Relaxed structures: P6322 Ni3N(0001) on Pnma CoB(110)

5 cells of Ni3N(0001) on 4 of CoB(110), with [1-100] along [001]; the film is strained by +4.0% and −2.0% in the plane and −0.9% along its normal. The learned potential PET-MAD placed the film on the substrate, for up to three pairs of terminations. DFT then relaxed up to 6 Å on each side of the interface, with the rest of the substrate held and the rest of the film rigid, and the same atoms of each slab alone.

The strained slab of P6322 Ni3N(0001) alone (30 N and 90 Ni atoms), relaxed in r2SCAN+rVV10:
120
Lattice="-7.7599 0 0 -3.88 -11.8854 0 0 0 25.6" pbc="T T F"
N -7.955 -11.713 7.235
N -4.074 -9.336 7.235
N -7.954 -6.959 7.235
N -4.075 -4.582 7.235
N -7.954 -2.205 7.235
Ni -9.243 -10.886 8.063
Ni -6.693 -10.877 8.085
Ni -4.126 -10.857 8.068
Ni -8.006 -8.48 8.068
Ni -5.363 -8.509 8.063
Ni -2.813 -8.499 8.085
Ni -9.243 -6.132 8.063
Ni -6.693 -6.122 8.085
Ni -4.126 -6.103 8.068
Ni -5.364 -3.755 8.063
Ni -8.006 -3.726 8.068
Ni -2.813 -3.745 8.085
Ni -6.693 -1.368 8.085
Ni -1.484 -1.378 8.063
Ni -4.126 -1.349 8.068
N -10.575 -11.666 9.103
N -6.695 -9.289 9.103
N -2.815 -6.912 9.103
N -6.695 -4.535 9.103
N -2.815 -2.158 9.103
Ni -10.535 -10.087 10.143
Ni -6.655 -7.71 10.143
Ni -2.775 -5.332 10.143
Ni -6.655 -2.955 10.143
Ni -2.775 -0.578 10.143
Ni -8.006 -10.069 10.178
Ni -5.405 -10.116 10.165
Ni -9.285 -7.739 10.166
Ni -4.126 -7.692 10.178
Ni -5.405 -5.362 10.165
Ni -8.006 -5.315 10.178
Ni -1.525 -2.985 10.165
Ni -4.126 -2.938 10.178
Ni -5.405 -0.608 10.165
Ni -0.246 -0.561 10.178
N -7.97 -11.667 11.192
N -4.09 -9.29 11.192
N -7.97 -6.913 11.192
N -4.09 -4.536 11.192
N -7.97 -2.159 11.192
Ni -9.275 -10.867 12.239
Ni -4.121 -10.876 12.222
Ni -8.001 -8.499 12.222
Ni -5.395 -8.49 12.239
Ni -9.275 -6.113 12.239
Ni -4.121 -6.122 12.222
Ni -8.001 -3.744 12.222
Ni -5.395 -3.736 12.239
Ni -4.121 -1.367 12.222
Ni -1.515 -1.359 12.239
Ni -6.672 -10.88 12.259
Ni -2.792 -8.503 12.259
Ni -6.672 -6.126 12.259
Ni -2.792 -3.749 12.259
Ni -6.672 -1.372 12.259
N -10.584 -11.67 13.285
N -6.704 -9.293 13.285
N -2.824 -6.916 13.285
N -6.704 -4.538 13.285
N -2.824 -2.162 13.285
Ni -10.545 -10.082 14.305
Ni -8.007 -10.077 14.345
Ni -5.398 -10.105 14.325
Ni -9.278 -7.728 14.325
Ni -6.665 -7.705 14.305
Ni -4.127 -7.7 14.345
Ni -5.398 -5.351 14.325
Ni -8.007 -5.323 14.345
Ni -2.785 -5.328 14.305
Ni -6.665 -2.951 14.305
Ni -1.518 -2.974 14.325
Ni -4.127 -2.946 14.345
Ni -5.398 -0.597 14.325
Ni -2.785 -0.574 14.305
Ni -0.247 -0.569 14.345
N -7.969 -11.669 15.366
N -4.089 -9.292 15.366
N -7.969 -6.914 15.366
N -4.089 -4.537 15.366
N -7.969 -2.16 15.366
Ni -9.286 -10.88 16.396
Ni -6.675 -10.866 16.407
Ni -4.113 -10.884 16.372
Ni -7.993 -8.507 16.372
Ni -5.406 -8.503 16.396
Ni -2.795 -8.489 16.407
Ni -9.286 -6.126 16.396
Ni -6.675 -6.112 16.407
Ni -4.113 -6.13 16.372
Ni -7.993 -3.753 16.372
Ni -5.406 -3.749 16.396
Ni -2.795 -3.735 16.407
Ni -6.675 -1.358 16.407
Ni -4.113 -1.376 16.372
Ni -1.526 -1.372 16.396
N -10.582 -11.624 17.592
N -6.702 -9.247 17.592
N -2.822 -6.87 17.592
N -6.702 -4.493 17.592
N -2.822 -2.116 17.592
Ni -8.065 -10.096 18.389
Ni -5.36 -10.144 18.387
Ni -10.573 -9.983 18.361
Ni -9.24 -7.767 18.387
Ni -4.185 -7.719 18.389
Ni -6.693 -7.606 18.361
Ni -5.36 -5.39 18.387
Ni -8.065 -5.342 18.389
Ni -2.813 -5.229 18.361
Ni -4.185 -2.965 18.389
Ni -1.48 -3.013 18.387
Ni -6.693 -2.852 18.361
Ni -5.36 -0.636 18.387
Ni -0.305 -0.588 18.389
Ni -2.813 -0.475 18.361
